Relaxed structures: Na2Cd3S4

One point defect at a time was put into Na2Cd3S4: Na vacancy (site 1 of 2); Na vacancy (site 2 of 2); Na interstitial. The perfect cell has 36 atoms. Its lattice was held, and the atoms relaxed.

A neutral Na vacancy (site 1 of 2) in Na2Cd3S4 (P-43m), 36-atom cell, relaxed in PBEsol (Quantum ESPRESSO):
{"group": "I-43m", "cell": {"a": 12.115}, "sites": [["Cd", "12d", 0, 0.25, 0.5], ["Cd", "12e", 0, 0, 0.2409], ["Na", "6b", 0, 0, 0.5], ["Na", "8c", 0.2482, 0.2482, 0.7518], ["S", "8c", 0.1197, 0.1197, 0.8803], ["S", "24g", 0.1214, 0.1214, 0.3765]]}

A neutral Na vacancy (site 2 of 2) in Na2Cd3S4 (P-43m), 36-atom cell, relaxed in PBEsol (Quantum ESPRESSO):
{"group": "I-43m", "cell": {"a": 12.115}, "sites": [["Cd", "24g", 0.0015, 0.2455, 0.7545], ["Na", "6b", 0, 0, 0.5], ["Na", "8c", 0.2463, 0.2463, 0.2463], ["S", "8c", 0.1222, 0.1222, 0.1222], ["S", "24g", 0.127, 0.3704, 0.3704]]}

A neutral Na interstitial in Na2Cd3S4 (P-43m), 36-atom cell, relaxed in PBEsol (Quantum ESPRESSO):
{"group": "I-42m", "cell": {"a": 12.115, "c": 12.115}, "sites": [["Cd", "8f", 0, 0.2637, 0], ["Cd", "8g", 0, 0.2491, 0.5], ["Cd", "8i", 0.2489, 0.2489, 0.75], ["Na", "2a", 0, 0, 0], ["Na", "4d", 0, 0.5, 0.25], ["Na", "4e", 0, 0, 0.2626], ["Na", "8i", 0.2489, 0.2489, 0.998], ["S", "8i", 0.1276, 0.1276, 0.1221], ["S", "8i", 0.1295, 0.1295, 0.6208], ["S", "16j", 0.1253, 0.3703, 0.3759]]}
